Relaxed surfaces of GaCuSe2 (Pna21)

Miller indices refer to the conventional cell with roughly a = 6.8 Å, b = 7.9 Å, c = 6.5 Å. A slab's termination, or an adsorbate's site, needn't be the most stable one. Unless it was free, the lattice is the bulk crystal's, which may come from another functional.

A (011) slab (12 Cu, 12 Ga and 24 Se atoms), relaxed in r2SCAN+rVV10 with the first 20 atoms held:
48
Lattice="6.768 0 0 0 10.1837 0 0 0 28.5055" pbc="T T F"
Se 2.839 0.207 11.438
Se 0.545 5.299 11.438
Cu 2.787 4.742 12.069
Cu 0.597 9.834 12.069
Se 6.223 1.677 12.651
Se 3.929 6.769 12.651
Cu 3.981 1.164 13.317
Cu 6.171 6.256 13.317
Se 2.812 3.195 13.891
Se 0.572 8.287 13.891
Ga 0.532 2.705 14.548
Ga 2.852 7.797 14.548
Se 6.196 4.761 15.183
Se 3.956 9.853 15.183
Ga 3.916 4.21 15.788
Ga 6.236 9.302 15.788
Se 0.545 1.176 16.437
Se 2.839 6.268 16.437
Cu 2.787 0.619 17.068
Cu 0.597 5.711 17.068
Se 3.864 1.071 7.329
Se 6.288 6.163 7.329
Cu 0.06 4.083 7.97
Cu 3.324 9.175 7.97
Cu 5.617 0.251 8.618
Cu 4.535 5.343 8.618
Se 0.515 2.079 8.915
Se 2.869 7.171 8.915
Ga 2.909 1.654 9.429
Ga 0.475 6.745 9.429
Se 3.926 3.75 10.212
Se 6.226 8.842 10.212
Ga 6.228 3.233 10.794
Ga 3.924 8.325 10.794
Se 3.879 2.684 17.666
Se 6.273 7.776 17.666
Cu 6.056 1.979 18.358
Cu 4.096 7.071 18.358
Se 0.533 4.071 18.821
Se 2.851 9.163 18.821
Ga 2.833 3.707 19.622
Ga 0.551 8.799 19.622
Ga 4.013 0.545 20.15
Ga 6.139 5.636 20.15
Se 6.342 0.693 20.346
Se 3.81 5.785 20.346
Se 2.868 2.128 21.388
Se 0.516 7.22 21.388

A (100) slab (8 Cu, 8 Ga and 16 Se atoms), relaxed in r2SCAN+rVV10:
32
Lattice="6.4795 0 0 0 7.8565 0 0 0 25.4863" pbc="T T F"
Se 5.819 4.88 6.816
Se 5.621 0.977 7.114
Cu 3.699 4.662 7.67
Se 2.356 6.63 8.013
Ga 3.493 0.833 8.059
Ga 6.359 6.748 8.124
Cu 6.283 3.036 8.213
Se 2.3 2.894 8.317
Cu 3.227 7.023 10.226
Se 5.623 2.981 10.525
Se 5.64 6.963 10.471
Ga 3.188 3.079 10.581
Se 2.395 1.027 11.602
Ga 6.435 4.978 11.588
Se 2.398 5.107 11.588
Cu 0 1.043 11.652
Cu 3.239 4.971 13.834
Ga 3.196 1.05 13.898
Se 5.638 1.178 13.898
Se 5.635 4.955 13.884
Ga 6.427 7.007 14.906
Se 2.4 3.035 15.016
Se 2.384 6.909 14.961
Cu 6.467 3.095 15.26
Se 5.54 6.822 17.169
Cu 3.043 6.964 17.273
Ga 3.12 2.82 17.362
Ga 0.253 4.762 17.427
Se 5.596 2.702 17.474
Cu 0.459 0.734 17.817
Se 2.382 4.905 18.372
Se 2.579 0.951 18.671

A (120) slab (16 Cu, 16 Ga and 32 Se atoms), relaxed in r2SCAN+rVV10:
64
Lattice="6.4795 0 0 0 15.6508 0 0 0 25.5341" pbc="T T F"
Se 2.478 5.803 6.83
Se 2.558 9.764 6.85
Se 2.52 13.661 7.011
Se 2.381 1.914 7.071
Ga 0.401 5.85 7.734
Cu 0.419 9.612 7.694
Cu 0.334 13.608 7.763
Ga 0.244 1.96 7.988
Cu 3.05 7.792 8.078
Se 5.577 15.561 8.134
Se 5.471 3.939 8.202
Cu 3.021 3.955 8.226
Ga 3.169 11.603 8.163
Se 5.672 11.616 8.195
Se 5.552 7.769 8.256
Ga 3.117 15.598 8.267
Cu 6.468 0.013 10.374
Cu 6.422 3.917 10.445
Se 2.391 7.772 10.431
Se 2.356 3.922 10.532
Ga 6.434 7.812 10.537
Ga 0.012 11.644 10.457
Se 2.433 11.668 10.493
Se 2.374 15.601 10.567
Se 5.647 13.662 11.544
Se 5.618 1.939 11.592
Cu 3.241 9.695 11.569
Cu 3.26 13.603 11.611
Ga 3.185 1.954 11.656
Se 5.631 5.836 11.687
Ga 3.193 5.897 11.705
Se 5.627 9.752 11.705
Se 2.387 9.718 13.83
Se 2.391 13.633 13.847
Ga 6.433 13.573 13.829
Se 2.378 1.88 13.942
Ga 6.425 1.866 13.878
Cu 0.021 5.867 13.923
Se 2.407 5.808 13.99
Cu 0.001 9.775 13.965
Se 5.614 3.869 14.967
Se 5.673 7.802 15.042
Ga 3.194 11.658 14.997
Se 5.596 15.548 15.002
Ga 3.252 7.826 15.077
Se 5.631 11.698 15.103
Cu 3.183 15.553 15.089
Cu 3.228 3.806 15.16
Ga 6.357 3.871 17.267
Se 2.432 7.854 17.339
Se 2.313 11.701 17.278
Se 2.231 15.531 17.332
Cu 6.26 15.515 17.308
Se 2.337 3.909 17.4
Ga 6.409 7.867 17.371
Ga 3.483 1.859 17.546
Cu 6.29 11.678 17.457
Cu 3.573 5.862 17.771
Cu 3.659 9.858 17.84
Ga 3.641 13.62 17.8
Se 5.621 1.905 18.463
Se 5.76 5.809 18.523
Se 5.798 9.706 18.684
Se 5.718 13.667 18.704

A (010) slab (8 Cu, 8 Ga and 16 Se atoms), relaxed in r2SCAN+rVV10:
32
Lattice="6.4795 0 0 0 6.768 0 0 0 27.9553" pbc="T T F"
Se 5.659 3.127 6.731
Se 2.352 0.677 7.148
Ga 3.6 2.642 7.605
Cu 0.103 1.251 7.758
Cu 6.395 3.838 8.887
Se 5.66 6.221 9.014
Se 2.342 4.012 9.101
Ga 3.218 6.277 9.072
Ga 6.458 0.526 11.025
Cu 3.241 2.807 10.998
Se 5.646 2.822 10.967
Se 2.413 0.558 11.095
Se 2.418 3.923 12.977
Ga 6.464 3.923 12.973
Cu 3.257 6.163 13.006
Se 5.645 6.202 13.022
Cu 0.017 0.605 14.949
Se 2.405 0.566 14.933
Ga 3.224 2.845 14.982
Se 5.657 2.845 14.979
Ga 3.218 6.242 16.93
Se 5.653 6.21 16.861
Se 2.406 3.946 16.988
Cu 0.001 3.961 16.957
Se 2.421 0.547 18.941
Ga 6.458 0.491 18.883
Se 5.582 2.756 18.855
Cu 3.155 2.93 19.068
Cu 3.342 5.517 20.197
Ga 0.361 4.126 20.35
Se 5.592 6.091 20.808
Se 2.419 3.641 21.224

A (102) slab (16 Cu, 16 Ga and 32 Se atoms), relaxed in r2SCAN+rVV10 with the first 22 atoms held:
64
Lattice="7.8565 0 0 0 15.0069 0 0 0 25.8485" pbc="T T F"
Ga 0.989 5.113 11.207
Cu 4.911 5.068 11.263
Se 0.949 2.703 11.453
Se 4.939 2.683 11.473
Se 2.917 9.203 11.944
Se 6.908 9.175 11.947
Ga 4.917 10.523 12.209
Cu 0.983 10.596 12.209
Cu 6.873 2.015 12.724
Ga 2.939 2.061 12.668
Se 6.845 14.637 12.934
Se 2.979 14.658 12.914
Se 4.877 6.122 13.408
Se 1.011 6.151 13.405
Cu 2.945 7.544 13.67
Ga 6.867 7.471 13.67
Ga 0.989 14.015 14.129
Cu 4.911 13.97 14.186
Se 0.949 11.605 14.376
Se 4.939 11.585 14.395
Se 2.917 3.098 14.866
Se 6.908 3.07 14.869
Se 2.869 12.275 7.094
Se 1.031 3.305 7.312
Se 4.901 3.25 7.531
Ga 6.973 4.118 8.293
Cu 2.903 4.258 8.295
Se 4.92 8.824 8.392
Se 0.954 8.83 8.461
Ga 1.519 11.124 8.539
Cu 4.251 11.074 8.472
Se 2.8 0.259 8.921
Se 6.84 0.263 8.922
Cu 0.917 1.767 9.174
Ga 4.784 1.516 9.254
Ga 3.008 8.263 9.648
Cu 6.808 8.298 9.706
Se 2.985 5.818 10.036
Se 6.853 5.804 10.012
Se 4.836 12.261 10.514
Se 0.991 12.306 10.579
Ga 6.839 13.663 10.662
Cu 2.935 13.802 10.711
Ga 4.93 4.473 15.244
Cu 0.959 4.572 15.32
Ga 2.927 10.954 15.601
Se 6.977 8.655 15.823
Se 3.151 8.538 15.873
Cu 6.855 11.28 15.852
Se 0.93 14.993 16.331
Se 4.803 0.053 16.357
Ga 1.097 7.477 16.438
Cu 2.828 1.412 16.531
Ga 6.809 1.395 16.629
Cu 5.156 7.384 16.563
Cu 0.848 12.921 17.427
Se 5.034 5.269 17.457
Se 1.445 5.476 17.522
Ga 5.034 12.952 17.459
Cu 7.258 4.409 17.718
Se 2.944 11.866 17.826
Ga 1.616 2.603 18.213
Se 6.864 11.768 18.195
Se 7.075 2.276 18.813

A (110) slab (8 Cu, 8 Ga and 16 Se atoms), relaxed in r2SCAN+rVV10 with the first 13 atoms held:
32
Lattice="6.4795 0 0 0 10.3697 0 0 0 23.532" pbc="T T F"
Se 2.424 4.007 9.654
Cu 3.265 1.796 10.051
Se 5.655 1.787 10.092
Se 2.416 7.718 10.959
Cu 0.026 7.761 10.956
Cu 3.265 5.491 11.334
Se 5.655 5.534 11.331
Cu 0.026 1.086 12.239
Se 2.416 1.095 12.198
Se 5.664 9.245 12.636
Ga 3.234 9.237 12.661
Ga 6.474 4.746 13.466
Se 2.424 4.771 13.462
Se 2.515 7.149 7.033
Se 5.705 4.691 7.429
Cu 0.323 6.736 7.723
Ga 3.517 5.307 8.064
Se 2.516 0.44 8.176
Se 5.66 8.484 8.754
Ga 0.323 0.163 8.909
Ga 3.204 8.615 8.883
Ga 6.467 4.048 9.645
Se 5.669 2.535 13.933
Ga 3.213 2.521 14.096
Cu 3.54 6.482 14.59
Se 2.432 8.52 14.798
Ga 6.416 8.452 14.867
Se 5.736 6.158 15.245
Cu 0.317 1.291 15.629
Cu 3.568 10.349 15.909
Se 2.453 1.995 16.221
Se 5.719 9.839 16.606

A (210) slab (16 Cu, 16 Ga and 32 Se atoms), relaxed in r2SCAN+rVV10 with the first 24 atoms held:
64
Lattice="6.4795 0 0 0 17.1086 0 0 0 26.0189" pbc="T T F"
Cu 3.265 12.77 10.919
Se 5.655 12.811 10.929
Cu 0.026 15.048 11.238
Se 2.416 15.007 11.228
Cu 3.265 2.414 11.695
Se 5.655 2.392 11.732
Se 2.424 4.642 11.979
Ga 6.474 4.657 11.958
Ga 3.234 9.183 12.535
Se 5.664 9.157 12.532
Se 2.424 11.445 12.733
Ga 6.474 11.42 12.729
Ga 3.234 15.946 13.307
Se 5.664 15.961 13.286
Se 2.416 1.102 13.533
Cu 0.026 1.08 13.57
Cu 3.265 5.554 14.027
Se 5.655 5.596 14.036
Cu 0.026 7.833 14.346
Se 2.416 7.791 14.336
Cu 3.265 12.307 14.803
Se 5.655 12.285 14.84
Se 2.424 14.535 15.087
Ga 6.474 14.55 15.066
Se 5.652 13.178 7.106
Se 2.411 15.502 7.384
Se 5.662 2.831 7.618
Ga 3.458 13.461 7.883
Se 2.394 5.322 8.001
Cu 0.206 15.055 8.041
Se 5.834 9.447 8.345
Cu 3.506 3.323 8.352
Cu 0.208 4.686 8.559
Se 2.399 11.655 8.914
Ga 6.383 11.651 8.859
Cu 3.713 9.686 9.187
Ga 6.419 1.691 9.507
Ga 3.203 16.491 9.451
Se 5.624 16.485 9.527
Se 2.402 1.622 9.604
Ga 3.2 5.985 10.095
Se 5.664 6.089 10.193
Cu 6.41 8.388 10.374
Se 2.373 8.275 10.497
Se 5.65 1.848 15.681
Ga 3.183 1.759 15.752
Se 2.397 4.092 15.77
Ga 6.453 4.1 15.783
Ga 3.262 8.731 16.388
Se 5.678 9.008 16.358
Se 2.394 11.028 16.638
Cu 0.011 11.31 16.891
Cu 0.397 0.292 16.969
Cu 3.452 5.547 17.233
Se 5.601 15.408 17.176
Cu 3.146 15.485 17.196
Ga 0.265 7.12 17.276
Se 2.56 0.622 17.709
Se 5.672 5.128 17.861
Ga 0.355 13.513 18.031
Se 2.417 7.418 18.216
Ga 3.485 12.254 18.336
Se 5.595 11.689 19.127
Se 2.395 14.142 19.14

A (113) slab (24 Cu, 24 Ga and 48 Se atoms), relaxed in r2SCAN+rVV10 with the first 36 atoms held:
96
Lattice="10.3697 0 0 2.8821 16.692 0 0 0 25.937" pbc="T T F"
Se 10.724 9.212 10.797
Cu 12.166 11.12 10.905
Se 3.322 0.12 11.101
Cu 2.621 2.428 11.051
Se 7.048 8.043 11.279
Ga 8.506 9.977 11.352
Cu 9.296 1.246 11.549
Se 12.898 15.65 11.6
Se 3.301 6.902 11.76
Ga 4.82 8.788 11.854
Ga 5.55 0.011 12.035
Se 9.245 14.434 12.112
Se 9.959 5.703 12.275
Cu 11.444 7.578 12.397
Ga 4.746 15.513 12.536
Se 5.534 13.228 12.611
Se 6.307 4.486 12.787
Cu 7.749 6.395 12.896
Cu 11.456 14.395 13.041
Se 12.156 12.086 13.092
Se 2.631 3.318 13.27
Ga 4.089 5.252 13.343
Cu 7.761 13.212 13.54
Se 8.48 10.925 13.591
Se 9.253 2.176 13.751
Ga 10.772 4.062 13.844
Ga 4.015 11.977 14.025
Se 4.828 9.708 14.103
Se 5.542 0.977 14.265
Cu 7.026 2.852 14.388
Ga 10.698 10.788 14.527
Se 11.486 8.502 14.601
Se 4.771 16.453 14.778
Cu 3.331 1.669 14.886
Cu 7.038 9.669 15.032
Se 7.739 7.361 15.082
Se 1.84 9.304 7.046
Se 2.586 0.771 7.166
Se 8.52 8.202 7.333
Se 11.972 16.433 7.806
Se 4.995 7.024 7.891
Ga 4.757 1.701 8.056
Cu 11.713 11.201 8.135
Se 8.295 15.104 8.064
Ga 0.57 1.16 8.262
Cu 8.075 10.113 8.39
Ga 10.569 8.15 8.499
Ga 3.668 8.779 8.465
Cu 6.731 0.293 8.602
Se 1.135 5.927 8.573
Se 4.662 13.873 8.555
Cu 6.094 15.761 8.818
Se 7.758 4.806 9.017
Cu 7.105 7.189 9
Ga 2.633 14.767 9.283
Cu 3.407 6.115 9.42
Se 11.378 12.947 9.482
Se 4.063 3.666 9.572
Ga 9.089 13.703 9.767
Se 7.614 11.727 9.886
Ga 9.943 4.81 9.981
Se 10.784 2.511 10.214
Se 4 10.388 10.256
Cu 5.302 12.486 10.322
Ga 6.261 3.678 10.509
Se 7.066 1.353 10.697
Se 11.442 15.325 15.209
Ga 10.035 0.562 15.37
Se 4.096 6.322 15.532
Cu 3.325 8.728 15.732
Se 7.578 14.264 15.705
Ga 9.254 16.059 15.892
Se 10.746 5.002 16.082
Ga 9.934 7.34 16.124
Se 4.077 12.924 16.286
Cu 12.156 13.394 16.27
Cu 2.67 4.73 16.404
Se 7.086 3.864 16.597
Ga 8.264 12.2 16.572
Cu 5.436 15.166 16.649
Ga 6.254 6.218 16.677
Se 10.615 11.721 16.81
Cu 9.349 3.348 16.968
Se 3.274 2.628 17.206
Ga 4.552 10.758 17.188
Ga 5.588 2.223 17.369
Se 6.958 10.412 17.419
Se 10.021 1.238 17.679
Cu 11.349 9.687 17.755
Ga 1.965 0.691 17.969
Se 6.449 0.222 18.093
Se 3.21 9.143 18.087
Se 10.001 7.92 18.41
Cu 7.716 8.286 18.367
Se 5.976 6.928 18.857
Se 5.552 15.496 18.951

A (113) slab (24 Cu, 24 Ga and 48 Se atoms), relaxed in r2SCAN+rVV10 with the first 36 atoms held:
96
Lattice="10.3697 0 0 2.8821 16.692 0 0 0 25.9065" pbc="T T F"
Ga 4.746 15.513 10.8
Se 5.534 13.228 10.875
Se 6.307 4.486 11.051
Cu 7.749 6.395 11.159
Cu 11.456 14.395 11.305
Se 12.156 12.086 11.355
Se 2.631 3.318 11.533
Ga 4.089 5.252 11.607
Cu 7.761 13.212 11.803
Se 8.48 10.925 11.854
Se 9.253 2.176 12.014
Ga 10.772 4.062 12.108
Ga 4.015 11.977 12.289
Se 4.828 9.708 12.367
Se 5.542 0.977 12.529
Cu 7.026 2.852 12.652
Ga 10.698 10.788 12.79
Se 11.486 8.502 12.865
Se 4.771 16.453 13.041
Cu 3.331 1.669 13.15
Se 7.739 7.361 13.346
Cu 7.038 9.669 13.296
Se 11.465 15.284 13.524
Ga 10.041 0.526 13.597
Se 4.063 6.199 13.845
Cu 3.343 8.486 13.794
Se 7.718 14.143 14.005
Ga 9.237 16.028 14.098
Ga 9.967 7.252 14.28
Se 10.78 4.983 14.357
Se 4.007 12.943 14.52
Cu 5.491 14.818 14.642
Ga 6.281 6.062 14.781
Se 7.069 3.777 14.856
Se 10.724 11.727 15.032
Cu 12.166 13.636 15.14
Se 4.702 13.84 6.641
Se 7.818 4.62 7.289
Se 11.395 12.803 7.295
Se 4.157 3.498 7.514
Se 7.64 11.691 8.032
Cu 5.744 15.295 7.984
Se 0.579 2.319 8.118
Ga 2.933 13.934 8.155
Se 3.946 10.455 8.346
Cu 7.309 6.505 8.394
Ga 9.433 13.094 8.52
Cu 3.64 5.354 8.648
Cu 5.223 12.483 8.593
Ga 6.169 3.471 8.732
Ga 9.629 4.074 8.715
Se 7.101 1.222 8.796
Se 10.694 9.222 8.829
Cu 12.119 11.176 9.034
Cu 2.637 2.804 9.201
Se 3.333 0.241 9.461
Ga 8.632 10.029 9.525
Cu 9.351 1.463 9.654
Se 6.968 8.241 9.749
Se 12.904 15.625 9.844
Ga 4.668 9.003 10
Se 3.217 6.99 10.14
Ga 5.629 0.076 10.242
Se 9.964 5.671 10.515
Se 9.254 14.459 10.464
Cu 11.295 7.783 10.571
Se 3.426 2.768 15.281
Cu 2.622 5.122 15.419
Se 7.03 10.559 15.471
Ga 8.488 12.498 15.613
Se 10.075 1.597 15.824
Cu 9.226 4.138 16.001
Se 3.167 9.48 15.979
Ga 2.004 1.118 16.084
Ga 4.834 11.268 16.117
Se 6.355 0.315 16.318
Ga 5.596 2.69 16.507
Se 10.006 8.23 16.529
Cu 7.69 8.601 16.537
Cu 11.524 16.65 16.593
Ga 3.867 7.404 16.855
Cu 11.397 10.416 16.893
Se 5.643 15.764 17.004
Se 6.209 6.897 17.096
Cu 7.978 15.276 17.214
Ga 10.577 6.119 17.487
Ga 3.974 14.097 17.47
Se 12.066 14.578 17.491
Se 2.55 5.68 17.767
Se 8.488 13.146 17.947
Cu 6.986 4.809 18.088
Ga 10.791 12.574 18.209
Se 4.935 12.198 18.297
Se 9.251 4.464 18.358
Se 5.384 3.263 18.695
Se 11.562 10.729 19.206

A (102) slab (16 Cu, 16 Ga and 32 Se atoms), relaxed in r2SCAN+rVV10 with the first 24 atoms held:
64
Lattice="7.8565 0 0 0 15.0069 0 0 0 25.3582" pbc="T T F"
Ga 2.939 14.27 10.716
Cu 6.873 14.225 10.773
Se 6.845 11.839 10.983
Se 2.979 11.86 10.963
Se 4.877 3.325 11.457
Se 1.011 3.353 11.453
Cu 2.945 4.746 11.719
Ga 6.867 4.673 11.718
Ga 0.989 11.218 12.178
Cu 4.911 11.172 12.234
Se 0.949 8.808 12.424
Se 4.939 8.787 12.444
Se 2.917 0.301 12.914
Se 6.908 0.272 12.918
Ga 4.917 1.621 13.18
Cu 0.983 1.694 13.18
Ga 2.939 8.165 13.639
Cu 6.873 8.12 13.695
Se 6.845 5.735 13.905
Se 2.979 5.755 13.885
Se 4.877 12.227 14.379
Se 1.011 12.255 14.376
Cu 2.945 13.648 14.641
Ga 6.867 13.576 14.641
Se 2.827 12.517 6.765
Se 6.83 12.415 7.055
Se 6.918 2.671 7.729
Ga 4.739 13.199 7.821
Cu 0.971 13.403 7.823
Se 2.857 2.861 7.854
Se 1.094 9.45 8.32
Se 4.901 9.465 8.462
Cu 6.361 4.668 8.644
Cu 2.962 10.997 8.636
Ga 3.975 4.748 8.72
Ga 7.003 10.668 8.756
Cu 4.947 2.383 9.13
Ga 0.91 2.369 9.177
Se 4.93 14.92 9.541
Se 0.944 14.95 9.588
Se 6.894 6.444 10.018
Se 2.872 6.453 10.008
Ga 4.845 7.865 10.199
Cu 0.964 8.029 10.15
Ga 1.008 5.203 15.143
Se 0.845 2.729 15.391
Se 4.776 2.717 15.373
Cu 4.934 5.538 15.351
Ga 2.789 1.445 15.761
Se 2.859 9.281 15.781
Se 6.919 9.268 15.79
Cu 6.741 1.65 16.023
Ga 4.887 10.566 16.243
Cu 0.979 10.837 16.309
Cu 2.995 7.248 16.929
Ga 6.685 7.211 16.933
Se 6.861 14.507 16.919
Se 2.974 14.468 17.049
Se 0.925 6.106 17.343
Ga 0.955 13.182 17.498
Cu 4.958 13.272 17.553
Se 4.832 6.039 17.662
Se 4.821 11.224 18.473
Se 0.985 11.249 18.62

A (130) slab (20 Cu, 20 Ga and 40 Se atoms), relaxed in r2SCAN+rVV10:
80
Lattice="6.4795 0 0 0 21.7709 0 0 0 26.5657" pbc="T T F"
Se 2.443 21.765 6.662
Ga 0.42 0.25 7.689
Se 2.42 18.091 7.703
Se 5.567 2.18 7.938
Se 2.525 14.188 8.216
Cu 3.316 1.373 8.322
Se 5.521 20.215 8.513
Cu 3.063 20.334 8.484
Se 2.543 10.314 8.606
Ga 0.282 18.214 8.616
Cu 0.339 14.2 8.971
Se 5.595 16.202 8.97
Ga 3.144 16.291 9.143
Se 2.425 6.41 9.172
Cu 0.424 10.221 9.506
Ga 3.168 12.308 9.659
Se 5.671 12.302 9.692
Se 2.396 2.608 10.125
Ga 0.347 6.523 10.09
Cu 2.991 8.553 10.139
Ga 6.427 2.603 10.163
Se 5.523 8.521 10.354
Cu 6.438 20.567 10.739
Cu 3.133 4.866 10.814
Se 2.37 20.597 10.774
Se 5.547 4.701 10.967
Cu 0.01 16.697 11.151
Se 2.39 16.655 11.411
Ga 3.198 0.944 11.681
Se 5.635 0.871 11.659
Ga 0.003 12.689 11.922
Se 2.428 12.721 11.955
Se 5.629 18.76 12.127
Ga 3.195 18.807 12.17
Se 2.367 8.9 12.468
Ga 6.405 8.916 12.603
Se 5.655 14.886 12.624
Cu 3.271 14.81 12.716
Se 2.368 5.066 13.099
Cu 6.445 5.152 13.18
Cu 3.205 10.948 13.386
Se 5.608 11.034 13.467
Cu 0.032 1.291 13.849
Se 2.415 1.214 13.942
Ga 3.165 7.184 13.963
Se 5.607 7.2 14.098
Se 2.389 19.111 14.438
Ga 6.435 19.065 14.395
Ga 3.243 3.412 14.643
Se 5.667 3.38 14.611
Se 2.395 15.229 14.907
Ga 6.438 15.157 14.885
Se 5.629 21.217 15.155
Cu 3.25 21.175 15.415
Se 2.307 11.4 15.599
Cu 6.372 11.235 15.752
Cu 3.199 17.305 15.827
Se 5.61 17.274 15.792
Se 2.283 7.58 16.212
Cu 6.231 7.547 16.426
Ga 3.187 13.498 16.403
Se 5.635 13.493 16.44
Ga 3.587 9.578 16.475
Se 2.432 3.799 16.874
Ga 6.408 3.793 16.906
Cu 3.664 5.88 17.059
Se 5.665 9.691 17.393
Ga 6.384 21.58 17.423
Cu 3.579 1.901 17.595
Se 2.355 21.67 17.596
Ga 3.522 19.657 17.95
Se 5.783 5.786 17.959
Cu 6.303 17.538 18.081
Se 2.281 17.657 18.052
Cu 0.076 14.727 18.244
Se 5.765 1.913 18.35
Se 2.327 13.921 18.627
Ga 3.66 15.851 18.877
Se 5.659 19.78 18.863
Se 5.683 16.107 19.904

A (201) slab (16 Cu, 16 Ga and 32 Se atoms), relaxed in r2SCAN+rVV10 with the first 24 atoms held:
64
Lattice="7.8565 0 0 0 14.6199 0 0 0 25.6971" pbc="T T F"
Se 1.011 4.507 10.693
Se 4.877 4.487 10.712
Se 2.917 11.817 10.693
Se 6.908 11.797 10.712
Se 0.949 0.578 11.198
Se 4.939 0.573 11.226
Se 2.979 7.888 11.198
Se 6.845 7.883 11.226
Ga 2.939 0.792 12.555
Cu 6.873 0.79 12.628
Ga 0.989 8.102 12.555
Cu 4.911 8.1 12.628
Cu 0.983 4.215 13.069
Ga 4.917 4.156 13.113
Cu 2.945 11.524 13.069
Ga 6.867 11.466 13.113
Se 2.917 2.941 13.692
Se 6.908 2.92 13.712
Se 4.877 10.23 13.712
Se 1.011 10.25 13.692
Se 0.949 6.321 14.198
Se 4.939 6.317 14.226
Se 2.979 13.631 14.198
Se 6.845 13.627 14.226
Se 2.66 5.984 7.554
Se 1.268 13.294 7.554
Se 6.703 5.937 7.725
Se 5.082 13.247 7.725
Cu 3.172 0.043 7.902
Ga 4.631 7.139 7.946
Cu 0.757 7.353 7.902
Ga 7.153 14.449 7.946
Se 2.961 2.331 8.066
Se 0.967 9.641 8.066
Se 6.883 2.143 8.202
Se 4.901 9.453 8.202
Cu 4.822 2.312 9.535
Ga 1.069 2.369 9.492
Cu 6.963 9.622 9.535
Ga 2.859 9.679 9.492
Cu 2.959 5.845 9.908
Cu 0.969 13.155 9.908
Ga 6.884 5.701 10.109
Ga 4.901 13.011 10.109
Ga 2.934 6.516 15.597
Ga 0.994 13.826 15.597
Cu 6.882 6.484 15.708
Cu 4.903 13.794 15.708
Ga 6.849 2.46 16.128
Cu 2.959 2.637 16.113
Ga 4.936 9.77 16.128
Cu 0.969 9.947 16.113
Se 0.998 1.293 16.783
Se 4.825 1.306 16.752
Se 2.93 8.603 16.783
Se 6.96 8.616 16.752
Se 2.366 4.764 17.141
Se 1.562 12.074 17.141
Cu 4.574 4.576 17.28
Se 6.807 4.608 17.259
Se 4.978 11.917 17.259
Cu 7.21 11.886 17.28
Ga 0.466 6.515 18.373
Ga 3.462 13.825 18.373

A (103) slab (20 Cu, 20 Ga and 40 Se atoms), relaxed in r2SCAN+rVV10 with the first 32 atoms held:
80
Lattice="7.8565 0 0 0 21.3128 0 0 0 24.201" pbc="T T F"
Se 2.979 10.682 10.156
Se 6.845 10.659 10.173
Ga 2.939 13.103 10.243
Cu 6.873 13.05 10.292
Se 6.908 20.248 10.504
Se 2.917 20.277 10.504
Ga 4.917 0.236 10.948
Cu 0.983 0.308 10.958
Se 4.939 7.435 11.202
Se 0.949 7.458 11.185
Cu 4.911 9.826 11.321
Ga 0.989 9.879 11.271
Se 4.877 17.025 11.533
Se 1.011 17.053 11.533
Ga 6.867 18.325 11.977
Cu 2.945 18.397 11.987
Se 2.979 4.234 12.214
Se 6.845 4.211 12.231
Ga 2.939 6.655 12.3
Cu 6.873 6.602 12.35
Se 2.917 13.829 12.562
Se 6.908 13.801 12.562
Ga 4.917 15.101 13.006
Cu 0.983 15.173 13.016
Se 0.949 1.01 13.243
Se 4.939 0.987 13.259
Ga 0.989 3.431 13.329
Cu 4.911 3.379 13.379
Se 1.011 10.605 13.591
Se 4.877 10.577 13.591
Cu 2.945 11.949 14.045
Ga 6.867 11.877 14.035
Se 4.855 20.019 6.756
Se 1.121 20.183 6.938
Se 1.078 8.609 7.114
Se 4.962 8.501 7.347
Cu 5.485 0.504 7.962
Se 3.025 16.979 8.113
Se 6.821 17.1 8.065
Cu 6.841 19.501 8.081
Ga 0.049 0.482 8.242
Ga 7.031 9.251 8.221
Cu 2.96 9.383 8.208
Ga 3.051 19.379 8.182
Se 2.866 5.396 8.253
Se 6.915 5.401 8.367
Ga 4.824 6.555 8.814
Cu 0.999 6.867 8.781
Ga 0.939 16.207 8.971
Se 0.944 13.808 9.075
Se 4.911 13.754 9.1
Cu 4.998 16.107 9.222
Se 1.07 2.248 9.472
Se 4.954 2.187 9.455
Ga 6.953 3.597 9.895
Cu 3.042 3.741 9.87
Ga 1.18 17.683 14.158
Se 7.05 19.064 14.283
Ga 2.919 0.226 14.394
Ga 5.147 8.385 14.385
Cu 0.984 8.451 14.447
Se 3.097 19.079 14.36
Cu 6.85 0.433 14.635
Se 3.033 7.274 14.683
Cu 5.076 17.915 14.739
Se 7.013 7.096 14.785
Cu 3.236 4.987 15.382
Se 4.943 15.673 15.389
Se 1.101 4.107 15.62
Se 0.998 15.736 15.576
Se 5.282 4.024 15.707
Ga 2.939 14.313 15.696
Cu 6.913 14.414 15.761
Cu 0.995 1.913 16.436
Se 2.907 12.209 16.445
Se 6.953 12.245 16.358
Ga 5.184 1.805 16.454
Se 3.064 0.717 16.721
Se 7.051 0.547 17
Ga 7.123 5.465 17.062
